Relaxed surfaces of SrLa15Ni8O32 (P1)

Miller indices refer to the conventional cell with roughly a = 11.0 Å, b = 11.1 Å, c = 6.8 Å, alpha = 90.0°, beta = 113.8°, gamma = 90.0°. A slab's termination, or an adsorbate's site, needn't be the most stable one. Unless it was free, the lattice is the bulk crystal's, which may come from another functional.

A (11-1) slab (30 La, 16 Ni, 64 O and 2 Sr atoms, net moment 6 μB), relaxed in r2SCAN+U with the first 48 atoms held:
112
Lattice="10.2995 0 0 1.6404 12.9366 0 0 0 27.0031" pbc="T T F"
O 9.493 8.671 9.622
La 9.18 6.359 10.544
Sr 4.855 12.854 10.55
La 1.052 3 10.599
La 7.011 9.505 10.605
O 9.126 1.544 10.723
O 4.78 8.072 10.741
Ni 8.139 3.238 10.831
Ni 5.967 6.483 10.831
Ni 3.811 9.7 10.837
Ni 1.649 12.925 10.823
O 7.135 4.924 10.926
O 2.791 11.296 10.916
La 4.923 3.432 11.046
La 10.882 9.915 11.046
La 7.073 0.111 11.121
La 2.762 6.545 11.111
O 2.455 4.24 12.009
O 8.421 10.722 12.042
O 2.661 8.891 12.113
O 1.302 1.145 12.246
O 6.97 2.408 12.166
O 7.31 7.597 12.222
O 4.96 5.768 12.324
O 10.603 7.056 12.271
O 10.961 12.221 12.344
O 4.689 0.585 12.362
O 9.489 3.933 12.451
O 5.138 10.348 12.493
La 9.188 1.608 13.389
La 4.86 8.036 13.432
O 4.803 3.25 13.548
La 6.992 4.713 13.466
La 2.695 11.209 13.451
O 10.777 9.716 13.565
Ni 5.968 1.694 13.691
Ni 3.819 4.937 13.691
O 2.791 6.609 13.736
Ni 1.649 8.172 13.663
Ni 9.787 11.406 13.685
O 7.161 0.156 13.811
La 10.897 5.133 13.895
La 6.565 11.613 13.863
La 2.795 1.811 13.955
La 8.732 8.271 13.968
O 8.419 5.953 14.88
O 4.108 12.394 14.87
O 2.597 4.098 14.976
O 9.885 9.178 6.899
O 3.964 2.737 6.976
O 8.569 3.656 7.046
O 7.52 0.364 7.128
O 3.168 6.836 7.133
O 4.318 10.136 7.064
La 5.389 1.211 7.764
La 1.038 7.702 7.772
La 9.083 11.079 7.826
La 3.077 4.609 7.86
Ni 10.131 4.63 7.889
O 9.227 6.354 7.905
O 4.935 12.833 7.888
Ni 2.412 1.665 8.041
O 1.113 3.171 7.969
Ni 8.378 8.136 7.997
O 7.113 9.648 8.028
Ni 5.835 11.116 7.971
La 4.736 8.199 8.14
La 9.085 1.739 8.159
La 7.158 4.825 8.316
La 2.875 11.325 8.319
O 0.949 0.665 9.107
O 6.965 7.171 9.172
O 2.436 9.006 9.229
O 6.714 2.535 9.265
O 1.327 5.777 9.405
O 7.351 12.189 9.378
O 4.622 5.345 9.493
O 10.606 11.749 9.494
O 9.312 4.112 9.563
O 4.973 10.513 9.627
O 3.338 2.347 9.733
O 8.573 10.517 14.915
O 7.334 2.853 15.019
O 2.974 9.351 15.009
O 0.306 2.352 15.136
O 5.199 5.735 15.206
O 6.25 8.919 15.164
O 10.911 7.478 15.324
O 11.178 12.042 15.295
O 4.944 0.942 15.404
Sr 4.803 3.355 16.223
La 10.703 9.777 16.187
La 8.843 12.9 16.343
La 2.864 6.376 16.376
Ni 3.609 0.061 16.485
O 10.757 4.952 16.464
Ni 9.51 6.481 16.506
O 6.433 11.489 16.47
O 2.687 1.736 16.554
Ni 1.8 3.523 16.618
O 8.646 8.276 16.583
Ni 7.716 9.985 16.563
La 0.603 0.466 16.721
La 8.826 3.538 16.692
La 6.546 6.915 16.748
La 4.503 10.013 16.66
O 8.783 1.297 17.38
O 4.436 7.836 17.39
O 9.251 10.955 17.442
O 3.189 4.558 17.533
O 8.014 5.441 17.604
O 3.924 12.072 17.585

A (11-1) slab (30 La, 16 Ni, 64 O and 2 Sr atoms, net moment 6 μB), relaxed in r2SCAN+U with the first 34 atoms held:
112
Lattice="10.2995 0 0 1.6404 12.9366 0 0 0 27.0031" pbc="T T F"
O 9.885 9.178 6.899
O 3.964 2.737 6.976
O 8.569 3.656 7.046
O 7.52 0.364 7.128
O 3.168 6.836 7.133
O 4.318 10.136 7.064
La 5.389 1.211 7.764
La 1.038 7.702 7.772
La 9.083 11.079 7.826
La 3.077 4.609 7.86
Ni 10.131 4.63 7.889
O 9.227 6.354 7.905
O 4.935 12.833 7.888
Ni 2.412 1.665 8.041
O 1.113 3.171 7.969
Ni 8.378 8.136 7.997
O 7.113 9.648 8.028
Ni 5.835 11.116 7.971
La 4.736 8.199 8.14
La 9.085 1.739 8.159
La 7.158 4.825 8.316
La 2.875 11.325 8.319
O 0.949 0.665 9.107
O 6.965 7.171 9.172
O 2.436 9.006 9.229
O 6.714 2.535 9.265
O 1.327 5.777 9.405
O 7.351 12.189 9.378
O 4.622 5.345 9.493
O 10.606 11.749 9.494
O 9.312 4.112 9.563
O 9.493 8.671 9.622
O 4.973 10.513 9.627
O 3.338 2.347 9.733
La 9.219 6.353 10.544
La 1.039 3.014 10.573
La 7.006 9.515 10.567
Sr 4.883 12.86 10.6
O 9.113 1.53 10.672
O 4.767 8.071 10.706
Ni 1.65 12.919 10.745
Ni 5.969 6.484 10.757
Ni 8.152 3.233 10.869
O 7.16 4.936 10.901
Ni 3.831 9.701 10.876
O 2.825 11.302 10.914
La 10.916 9.887 11.035
La 7.072 0.098 11.124
La 4.929 3.426 11.05
La 2.759 6.534 11.135
O 2.465 4.268 12.024
O 8.466 10.719 12.016
O 1.279 1.126 12.214
O 7.004 2.395 12.219
O 7.286 7.608 12.172
O 2.704 8.903 12.167
O 4.977 5.784 12.293
O 10.643 7.088 12.3
O 10.97 12.23 12.308
O 4.745 0.592 12.404
O 9.523 3.896 12.439
O 5.192 10.322 12.473
La 9.221 1.609 13.35
La 4.897 8.045 13.407
La 2.703 11.239 13.45
La 7.01 4.721 13.453
O 4.813 3.239 13.558
O 10.783 9.696 13.581
Ni 9.788 11.392 13.615
Ni 3.842 4.949 13.661
Ni 5.999 1.693 13.778
O 2.845 6.642 13.793
Ni 1.686 8.184 13.77
O 7.208 0.157 13.872
La 2.805 1.833 13.897
La 10.941 5.131 13.91
La 8.754 8.25 13.882
La 6.605 11.605 13.886
O 8.603 5.942 14.675
O 4.301 12.393 14.717
O 2.602 4.065 14.876
O 8.612 10.51 14.895
O 7.334 2.886 15.046
O 2.97 9.392 15.046
O 0.318 2.356 15.123
O 5.267 5.744 15.173
O 6.256 8.939 15.158
O 11.262 12.045 15.277
O 10.992 7.476 15.4
O 5.036 0.953 15.472
Sr 4.85 3.358 16.197
La 10.723 9.779 16.163
Ni 3.655 0.064 16.445
La 2.885 6.386 16.385
Ni 9.533 6.468 16.436
La 8.869 12.883 16.363
O 2.71 1.72 16.476
O 10.793 4.939 16.459
O 8.641 8.243 16.503
Ni 7.737 9.968 16.527
O 6.473 11.49 16.49
Ni 1.835 3.51 16.552
La 0.62 0.481 16.711
La 8.867 3.51 16.679
La 6.552 6.941 16.735
La 4.534 10.012 16.657
O 8.82 1.287 17.402
O 4.459 7.83 17.404
O 9.259 10.923 17.442
O 3.218 4.535 17.481
O 8.036 5.446 17.494
O 3.943 12.079 17.508

A (11-1) slab (30 La, 16 Ni, 64 O and 2 Sr atoms, net moment 6 μB), relaxed in r2SCAN+U with the first 34 atoms held:
112
Lattice="10.2995 0 0 1.6404 12.9366 0 0 0 27.0031" pbc="T T F"
O 8.014 5.441 6.899
O 3.924 12.072 6.918
O 3.189 4.558 6.97
O 8.783 1.297 7.123
O 4.436 7.836 7.113
O 9.251 10.955 7.061
La 0.603 0.466 7.782
La 8.826 3.538 7.811
La 6.546 6.915 7.756
La 4.503 10.013 7.843
O 2.687 1.736 7.949
Ni 1.8 3.523 7.885
O 8.646 8.276 7.92
Ni 7.716 9.985 7.94
Ni 3.609 0.061 8.018
O 10.757 4.952 8.039
Ni 9.51 6.481 7.997
O 6.433 11.489 8.033
La 2.864 6.376 8.127
La 8.843 12.9 8.16
Sr 4.803 3.355 8.28
La 10.703 9.777 8.316
O 4.944 0.942 9.099
O 10.911 7.478 9.179
O 11.178 12.042 9.208
O 5.199 5.735 9.297
O 6.25 8.919 9.339
O 0.306 2.352 9.367
O 7.334 2.853 9.484
O 2.597 4.098 9.527
O 2.974 9.351 9.494
O 8.419 5.953 9.623
O 8.573 10.517 9.588
O 4.108 12.394 9.633
La 2.741 1.844 10.549
O 7.158 0.161 10.638
La 10.914 5.13 10.555
La 8.697 8.248 10.564
La 6.565 11.607 10.597
Ni 5.948 1.693 10.724
O 2.795 6.631 10.709
Ni 1.639 8.18 10.747
Ni 3.796 4.943 10.819
O 4.77 3.24 10.91
O 10.742 9.703 10.909
Ni 9.739 11.393 10.874
La 6.958 4.73 11.016
La 2.648 11.239 11.036
La 9.175 1.618 11.129
La 4.849 8.05 11.072
O 9.444 3.927 12.01
O 5.114 10.341 11.988
O 4.684 0.593 12.077
O 4.928 5.771 12.205
O 10.593 7.063 12.16
O 10.906 12.224 12.208
O 1.232 1.122 12.261
O 6.944 2.397 12.275
O 7.237 7.588 12.3
O 2.644 8.895 12.336
O 2.393 4.245 12.399
O 8.374 10.748 12.434
La 7.014 0.109 13.344
La 2.717 6.527 13.334
La 4.882 3.415 13.422
La 10.856 9.891 13.447
Ni 8.099 3.23 13.61
O 7.124 4.947 13.584
Ni 3.775 9.697 13.61
O 2.782 11.309 13.568
O 9.065 1.526 13.817
Ni 5.918 6.48 13.752
O 4.718 8.067 13.784
Ni 11.904 12.92 13.762
La 0.999 3.014 13.908
La 9.172 6.339 13.899
La 6.965 9.521 13.908
Sr 4.834 12.857 13.872
O 3.279 2.344 14.726
O 9.269 8.689 14.687
O 9.268 4.081 14.911
O 4.906 10.505 14.864
O 4.601 5.304 15.011
O 1.303 5.752 15.025
O 10.62 11.708 15.058
O 7.317 12.177 15.087
O 6.639 2.533 15.193
O 2.331 8.992 15.229
O 0.892 0.683 15.43
O 6.856 7.158 15.419
La 7.11 4.816 16.143
La 2.828 11.321 16.145
La 9.034 1.744 16.343
Ni 2.37 1.665 16.441
Ni 8.328 8.139 16.445
La 4.691 8.203 16.359
O 1.076 3.184 16.522
O 9.221 6.367 16.499
O 7.058 9.661 16.483
Ni 5.773 11.111 16.521
La 3.045 4.601 16.63
Ni 10.083 4.627 16.585
O 4.901 12.837 16.568
La 5.336 1.208 16.702
La 1.013 7.673 16.705
La 9.026 11.096 16.665
O 7.455 0.376 17.365
O 8.529 3.672 17.445
O 3.115 6.825 17.364
O 4.257 10.137 17.433
O 3.907 2.721 17.507
O 9.841 9.158 17.496

A (11-1) slab with H added as an adsorbate (1 H, 30 La, 16 Ni, 64 O and 2 Sr atoms, net moment 7 μB), relaxed in r2SCAN+U with the first 34 atoms held:
113
Lattice="10.2995 0 0 1.6404 12.9366 0 0 0 27.0031" pbc="T T F"
O 9.885 9.178 6.899
O 3.964 2.737 6.976
O 8.569 3.656 7.046
O 7.52 0.364 7.128
O 3.168 6.836 7.133
O 4.318 10.136 7.064
La 5.389 1.211 7.764
La 1.038 7.702 7.772
La 9.083 11.079 7.826
La 3.077 4.609 7.86
Ni 10.131 4.63 7.889
O 9.227 6.354 7.905
O 4.935 12.833 7.888
Ni 2.412 1.665 8.041
O 1.113 3.171 7.969
Ni 8.378 8.136 7.997
O 7.113 9.648 8.028
Ni 5.835 11.116 7.971
La 4.736 8.199 8.14
La 9.085 1.739 8.159
La 7.158 4.825 8.316
La 2.875 11.325 8.319
O 0.949 0.665 9.107
O 6.965 7.171 9.172
O 2.436 9.006 9.229
O 6.714 2.535 9.265
O 1.327 5.777 9.405
O 7.351 12.189 9.378
O 4.622 5.345 9.493
O 10.606 11.749 9.494
O 9.312 4.112 9.563
O 9.493 8.671 9.622
O 4.973 10.513 9.627
O 3.338 2.347 9.733
La 1.029 2.997 10.575
La 9.21 6.358 10.57
La 7.007 9.495 10.572
Sr 4.879 12.858 10.611
O 9.127 1.536 10.679
Ni 5.96 6.475 10.748
O 4.779 8.076 10.71
Ni 1.642 12.909 10.732
Ni 8.137 3.228 10.852
O 7.154 4.938 10.897
Ni 3.816 9.693 10.855
O 2.826 11.301 10.914
La 10.899 9.888 11.047
La 7.087 0.081 11.131
La 4.926 3.416 11.054
La 2.762 6.527 11.137
O 8.459 10.664 12.027
O 2.396 4.242 12.075
O 2.663 8.873 12.104
O 6.958 2.381 12.154
O 7.345 7.58 12.209
O 1.292 1.115 12.26
O 4.948 5.765 12.264
O 10.95 12.208 12.268
O 10.582 7.082 12.373
O 4.624 0.605 12.482
O 9.477 3.946 12.455
O 5.169 10.359 12.485
La 9.204 1.585 13.363
La 7.02 4.742 13.421
La 4.886 8.045 13.417
La 2.72 11.242 13.419
O 4.83 3.287 13.566
O 10.848 9.749 13.621
Ni 9.795 11.405 13.638
Ni 5.967 1.701 13.74
Ni 3.828 4.947 13.666
O 7.13 0.121 13.764
O 2.785 6.599 13.758
Ni 1.697 8.194 13.757
La 0.658 5.089 13.899
La 6.591 11.59 13.903
La 2.787 1.856 13.953
La 8.769 8.332 13.951
O 3.162 9.298 14.85
O 7.454 2.865 14.917
O 2.602 4.073 14.941
O 8.567 10.538 14.909
O 4.223 12.377 14.904
O 8.515 5.895 14.962
O 10.581 2.4 15.096
O 5.249 5.797 15.106
O 6.327 8.837 15.112
O 11.137 12.217 15.135
O 11.079 7.59 15.449
O 5.128 1.074 15.496
Sr 4.953 3.447 16.259
La 10.924 9.979 16.304
La 8.853 12.933 16.297
Ni 3.743 0.156 16.411
La 2.916 6.388 16.366
Ni 9.729 6.626 16.4
La 8.874 3.489 16.579
O 10.758 4.984 16.557
La 4.439 10.006 16.647
Ni 7.789 9.998 16.601
O 6.391 11.432 16.595
La 0.567 0.354 16.724
O 2.571 1.66 16.696
Ni 1.873 3.516 16.655
La 6.549 6.929 16.655
O 8.615 8.183 16.686
O 8.848 1.35 17.339
O 4.556 7.816 17.343
O 2.477 11.027 17.298
O 9.282 11.029 17.434
O 3.264 4.595 17.524
O 6.882 4.595 17.649
H 6.628 4.511 18.575

A (11-1) slab with H added as an adsorbate (1 H, 30 La, 16 Ni, 64 O and 2 Sr atoms, net moment 7 μB), relaxed in r2SCAN+U with the first 34 atoms held:
113
Lattice="10.2995 0 0 1.6404 12.9366 0 0 0 27.0031" pbc="T T F"
O 8.014 5.441 6.899
O 3.924 12.072 6.918
O 3.189 4.558 6.97
O 8.783 1.297 7.123
O 4.436 7.836 7.113
O 9.251 10.955 7.061
La 0.603 0.466 7.782
La 8.826 3.538 7.811
La 6.546 6.915 7.756
La 4.503 10.013 7.843
O 2.687 1.736 7.949
Ni 1.8 3.523 7.885
O 8.646 8.276 7.92
Ni 7.716 9.985 7.94
Ni 3.609 0.061 8.018
O 10.757 4.952 8.039
Ni 9.51 6.481 7.997
O 6.433 11.489 8.033
La 2.864 6.376 8.127
La 8.843 12.9 8.16
Sr 4.803 3.355 8.28
La 10.703 9.777 8.316
O 4.944 0.942 9.099
O 10.911 7.478 9.179
O 11.178 12.042 9.208
O 5.199 5.735 9.297
O 6.25 8.919 9.339
O 0.306 2.352 9.367
O 7.334 2.853 9.484
O 2.597 4.098 9.527
O 2.974 9.351 9.494
O 8.419 5.953 9.623
O 8.573 10.517 9.588
O 4.108 12.394 9.633
La 2.747 1.849 10.544
O 7.151 0.164 10.647
La 10.931 5.142 10.561
La 8.703 8.252 10.562
La 6.575 11.606 10.603
Ni 5.953 1.702 10.721
O 2.796 6.608 10.701
Ni 1.649 8.183 10.725
Ni 3.808 4.942 10.821
O 4.775 3.24 10.909
O 10.732 9.714 10.897
Ni 9.742 11.4 10.866
La 6.965 4.736 11.016
La 2.636 11.228 11.05
La 9.193 1.632 11.125
La 4.838 8.05 11.089
O 9.485 3.906 12.016
O 4.689 0.597 12.085
O 5.213 10.341 12.111
O 4.95 5.766 12.2
O 10.596 7.076 12.191
O 2.679 8.895 12.246
O 10.889 12.239 12.208
O 1.234 1.165 12.27
O 6.953 2.407 12.28
O 7.247 7.625 12.317
O 2.422 4.247 12.423
O 8.364 10.762 12.428
La 7.024 0.123 13.305
La 2.719 6.587 13.341
La 4.895 3.437 13.424
La 10.893 9.864 13.424
Ni 8.129 3.244 13.612
O 7.195 4.969 13.566
Ni 3.81 9.7 13.617
O 2.81 11.395 13.564
Ni 10.28 0.02 13.744
O 9.048 1.527 13.85
Ni 5.968 6.47 13.753
La 1.027 3.041 13.913
La 9.215 6.372 13.947
O 4.745 7.988 13.869
La 6.978 9.517 13.88
Sr 4.828 12.874 13.858
O 9.224 8.763 14.684
O 3.325 2.329 14.762
O 9.305 4.092 14.928
O 7.277 12.153 15.041
O 4.693 5.273 15.056
O 1.364 5.742 15.062
O 2.244 8.901 15.061
O 10.709 11.668 15.11
O 6.653 2.571 15.211
O 4.787 10.379 15.218
O 0.916 0.712 15.453
O 6.9 7.164 15.484
La 7.149 4.828 16.149
La 2.766 11.35 16.055
La 4.766 8.134 16.283
Ni 6.021 11.291 16.344
La 9.075 1.779 16.353
Ni 2.389 1.661 16.479
O 1.096 3.181 16.548
O 9.322 6.426 16.505
Ni 8.377 8.164 16.478
La 3.082 4.583 16.623
Ni 10.137 4.669 16.591
O 7.043 9.687 16.588
O 4.911 12.805 16.643
La 5.364 1.27 16.706
La 9.091 11.083 16.673
La 1.155 7.763 16.77
O 7.462 0.379 17.338
O 3.256 6.766 17.358
O 8.572 3.704 17.464
O 9.858 9.167 17.525
O 3.919 2.7 17.563
O 3.114 9.665 17.721
H 3.18 9.543 18.672

A (11-1) slab with H added as an adsorbate (1 H, 30 La, 16 Ni, 64 O and 2 Sr atoms, net moment 7 μB), relaxed in r2SCAN+U with the first 34 atoms held:
113
Lattice="10.2995 0 0 1.6404 12.9366 0 0 0 27.0031" pbc="T T F"
O 9.885 9.178 6.899
O 3.964 2.737 6.976
O 8.569 3.656 7.046
O 7.52 0.364 7.128
O 3.168 6.836 7.133
O 4.318 10.136 7.064
La 5.389 1.211 7.764
La 1.038 7.702 7.772
La 9.083 11.079 7.826
La 3.077 4.609 7.86
Ni 10.131 4.63 7.889
O 9.227 6.354 7.905
O 4.935 12.833 7.888
Ni 2.412 1.665 8.041
O 1.113 3.171 7.969
Ni 8.378 8.136 7.997
O 7.113 9.648 8.028
Ni 5.835 11.116 7.971
La 4.736 8.199 8.14
La 9.085 1.739 8.159
La 7.158 4.825 8.316
La 2.875 11.325 8.319
O 0.949 0.665 9.107
O 6.965 7.171 9.172
O 2.436 9.006 9.229
O 6.714 2.535 9.265
O 1.327 5.777 9.405
O 7.351 12.189 9.378
O 4.622 5.345 9.493
O 10.606 11.749 9.494
O 9.312 4.112 9.563
O 9.493 8.671 9.622
O 4.973 10.513 9.627
O 3.338 2.347 9.733
La 1.029 3.005 10.57
La 9.206 6.361 10.551
La 7.01 9.503 10.565
Sr 4.884 12.86 10.598
O 9.123 1.535 10.673
O 4.777 8.075 10.704
Ni 1.648 12.914 10.737
Ni 5.968 6.485 10.759
Ni 8.143 3.229 10.865
O 7.15 4.934 10.904
Ni 3.825 9.688 10.863
O 2.832 11.294 10.92
La 10.915 9.887 11.042
La 7.092 0.082 11.136
La 4.933 3.424 11.051
La 2.763 6.533 11.138
O 2.406 4.265 12.047
O 8.476 10.654 12.036
O 7.336 7.601 12.139
O 2.69 8.862 12.127
O 1.288 1.107 12.227
O 6.974 2.379 12.176
O 4.954 5.796 12.295
O 10.596 7.121 12.337
O 10.955 12.219 12.276
O 4.653 0.57 12.463
O 9.482 3.922 12.462
O 5.185 10.33 12.515
La 9.207 1.581 13.383
La 4.891 8.044 13.447
La 2.729 11.233 13.419
O 4.803 3.255 13.532
La 7.023 4.736 13.45
O 10.89 9.77 13.605
Ni 9.805 11.401 13.646
Ni 5.965 1.689 13.741
Ni 3.821 4.935 13.663
O 7.143 0.116 13.784
O 2.769 6.593 13.809
Ni 1.688 8.191 13.794
La 8.798 8.316 13.84
La 2.763 1.821 13.913
La 10.939 5.113 13.891
La 6.613 11.592 13.915
O 8.543 6.073 14.741
O 2.608 4.013 14.897
O 3.158 9.284 14.873
O 8.604 10.478 14.922
O 4.211 12.39 14.874
O 7.41 2.902 15.005
O 0.321 2.337 15.103
O 5.238 5.701 15.153
O 6.402 8.772 15.184
O 11.13 12.22 15.151
O 5.129 1.02 15.476
O 10.93 7.623 15.506
Sr 4.837 3.369 16.187
La 7.238 0.013 16.323
La 10.923 9.992 16.276
Ni 3.723 0.132 16.394
O 10.814 4.966 16.409
La 2.815 6.361 16.388
Ni 9.547 6.479 16.476
Ni 1.836 3.461 16.586
Ni 7.736 10.043 16.594
O 6.329 11.398 16.568
La 0.571 0.357 16.744
O 2.606 1.648 16.727
La 8.907 3.507 16.672
La 6.48 6.867 16.71
La 4.397 9.959 16.7
O 8.657 8.29 17.1
O 2.465 11.024 17.307
O 8.846 1.302 17.395
O 4.433 7.779 17.38
O 3.224 4.543 17.495
O 8.06 5.445 17.507
O 9.243 11.028 17.451
H 8.873 8.402 18.034

A (11-1) slab with H added as an adsorbate (1 H, 30 La, 16 Ni, 64 O and 2 Sr atoms, net moment 7 μB), relaxed in r2SCAN+U with the first 34 atoms held:
113
Lattice="10.2995 0 0 1.6404 12.9366 0 0 0 27.0031" pbc="T T F"
O 9.885 9.178 6.899
O 3.964 2.737 6.976
O 8.569 3.656 7.046
O 7.52 0.364 7.128
O 3.168 6.836 7.133
O 4.318 10.136 7.064
La 5.389 1.211 7.764
La 1.038 7.702 7.772
La 9.083 11.079 7.826
La 3.077 4.609 7.86
Ni 10.131 4.63 7.889
O 9.227 6.354 7.905
O 4.935 12.833 7.888
Ni 2.412 1.665 8.041
O 1.113 3.171 7.969
Ni 8.378 8.136 7.997
O 7.113 9.648 8.028
Ni 5.835 11.116 7.971
La 4.736 8.199 8.14
La 9.085 1.739 8.159
La 7.158 4.825 8.316
La 2.875 11.325 8.319
O 0.949 0.665 9.107
O 6.965 7.171 9.172
O 2.436 9.006 9.229
O 6.714 2.535 9.265
O 1.327 5.777 9.405
O 7.351 12.189 9.378
O 4.622 5.345 9.493
O 10.606 11.749 9.494
O 9.312 4.112 9.563
O 9.493 8.671 9.622
O 4.973 10.513 9.627
O 3.338 2.347 9.733
La 9.221 6.351 10.549
La 1.034 3.006 10.586
La 7.001 9.514 10.575
Sr 4.882 12.856 10.607
O 9.129 1.534 10.688
Ni 5.957 6.478 10.741
O 4.772 8.076 10.702
Ni 1.647 12.91 10.737
Ni 8.148 3.232 10.858
O 7.156 4.937 10.888
Ni 3.824 9.698 10.87
O 2.822 11.299 10.909
La 4.946 3.42 11.046
La 10.906 9.888 11.041
La 7.066 0.086 11.134
La 2.756 6.537 11.14
O 8.446 10.728 12.019
O 2.387 4.258 12.142
O 2.682 8.885 12.141
O 1.299 1.124 12.236
O 7.003 2.397 12.202
O 4.92 5.753 12.232
O 7.285 7.579 12.196
O 10.665 7.036 12.318
O 10.967 12.224 12.297
O 4.715 0.6 12.424
O 9.515 3.906 12.415
O 5.184 10.339 12.481
La 9.213 1.612 13.331
La 7.024 4.756 13.429
La 4.919 8.04 13.407
La 2.708 11.238 13.44
O 4.79 3.251 13.538
O 10.745 9.67 13.571
Ni 9.795 11.393 13.627
Ni 3.85 4.961 13.669
Ni 5.993 1.697 13.77
O 2.853 6.65 13.835
Ni 1.675 8.186 13.764
O 7.224 0.163 13.855
La 2.841 1.815 13.911
La 10.937 5.111 13.885
La 8.715 8.247 13.95
La 6.599 11.611 13.924
O 8.699 5.876 14.684
O 4.273 12.419 14.726
O 8.613 10.528 14.923
O 0.346 2.514 15.038
O 7.318 2.947 15.028
O 5.349 5.83 15.023
O 2.969 9.368 14.998
O 2.771 4.211 15.143
O 6.265 8.882 15.129
O 11.267 12.052 15.225
O 5.045 0.968 15.452
O 11.032 7.487 15.457
Sr 4.913 3.321 16.143
La 10.74 9.814 16.175
La 2.859 6.454 16.288
Ni 1.603 3.37 16.386
La 8.801 12.877 16.358
Ni 3.571 0.041 16.475
Ni 9.547 6.479 16.473
O 8.618 8.217 16.507
O 6.483 11.438 16.544
O 2.62 1.789 16.592
O 10.904 4.985 16.612
La 4.519 10.037 16.643
Ni 7.752 9.95 16.57
La 0.574 0.438 16.738
La 8.831 3.56 16.663
La 6.434 6.867 16.797
O 8.774 1.334 17.348
O 4.315 7.885 17.37
O 8.061 5.477 17.51
O 9.313 10.944 17.458
O 3.676 11.934 17.551
O 4.51 5.063 17.718
H 4.416 5.234 18.659

A (11-1) slab with H added as an adsorbate (1 H, 30 La, 16 Ni, 64 O and 2 Sr atoms, net moment 5 μB), relaxed in r2SCAN+U with the first 34 atoms held:
113
Lattice="10.2995 0 0 1.6404 12.9366 0 0 0 27.0031" pbc="T T F"
O 9.885 9.178 6.899
O 3.964 2.737 6.976
O 8.569 3.656 7.046
O 7.52 0.364 7.128
O 3.168 6.836 7.133
O 4.318 10.136 7.064
La 5.389 1.211 7.764
La 1.038 7.702 7.772
La 9.083 11.079 7.826
La 3.077 4.609 7.86
Ni 10.131 4.63 7.889
O 9.227 6.354 7.905
O 4.935 12.833 7.888
Ni 2.412 1.665 8.041
O 1.113 3.171 7.969
Ni 8.378 8.136 7.997
O 7.113 9.648 8.028
Ni 5.835 11.116 7.971
La 4.736 8.199 8.14
La 9.085 1.739 8.159
La 7.158 4.825 8.316
La 2.875 11.325 8.319
O 0.949 0.665 9.107
O 6.965 7.171 9.172
O 2.436 9.006 9.229
O 6.714 2.535 9.265
O 1.327 5.777 9.405
O 7.351 12.189 9.378
O 4.622 5.345 9.493
O 10.606 11.749 9.494
O 9.312 4.112 9.563
O 9.493 8.671 9.622
O 4.973 10.513 9.627
O 3.338 2.347 9.733
La 9.22 6.352 10.547
La 1.031 3.004 10.588
La 7 9.515 10.575
Sr 4.881 12.856 10.606
O 9.126 1.532 10.684
Ni 5.955 6.477 10.742
O 4.769 8.073 10.701
Ni 1.644 12.908 10.735
Ni 8.147 3.232 10.858
O 7.155 4.938 10.887
Ni 3.824 9.696 10.87
O 2.823 11.299 10.91
La 4.945 3.42 11.047
La 10.906 9.888 11.041
La 7.065 0.087 11.133
La 2.757 6.538 11.141
O 8.449 10.726 12.017
O 2.684 8.884 12.141
O 1.294 1.124 12.236
O 7.002 2.398 12.202
O 2.382 4.254 12.156
O 4.915 5.752 12.232
O 7.283 7.579 12.196
O 10.669 7.036 12.317
O 10.965 12.222 12.295
O 4.713 0.605 12.423
O 9.518 3.904 12.415
O 5.194 10.333 12.474
La 9.204 1.608 13.332
La 7.028 4.756 13.431
La 4.921 8.044 13.411
La 2.703 11.242 13.441
O 4.786 3.256 13.542
O 10.747 9.67 13.573
Ni 9.791 11.392 13.625
Ni 3.859 4.968 13.681
Ni 5.991 1.7 13.772
O 2.86 6.651 13.844
Ni 1.682 8.189 13.77
O 7.22 0.161 13.854
La 2.84 1.812 13.906
La 10.939 5.116 13.878
La 8.717 8.25 13.943
La 6.596 11.61 13.919
O 8.703 5.883 14.672
O 4.288 12.408 14.709
O 8.611 10.529 14.919
O 7.317 2.952 15.031
O 5.366 5.832 15.022
O 2.976 9.375 14.994
O 10.61 2.487 15.054
O 6.268 8.891 15.136
O 2.791 4.235 15.169
O 11.27 12.054 15.23
O 5.048 0.973 15.455
O 11.042 7.486 15.462
Sr 4.91 3.324 16.149
La 10.739 9.815 16.179
La 2.861 6.444 16.301
Ni 1.574 3.363 16.355
La 8.789 12.869 16.36
Ni 3.571 0.05 16.457
O 2.594 1.803 16.511
Ni 9.552 6.475 16.455
O 8.622 8.212 16.497
O 10.916 4.971 16.576
Ni 7.746 9.946 16.561
La 4.518 10.047 16.645
O 6.485 11.445 16.551
La 0.56 0.451 16.744
La 8.833 3.547 16.669
La 6.446 6.874 16.792
O 8.748 1.327 17.364
O 4.325 7.892 17.372
O 8.084 5.485 17.502
O 9.312 10.932 17.459
O 3.692 11.965 17.544
O 4.529 5.072 17.726
H 4.441 5.234 18.668
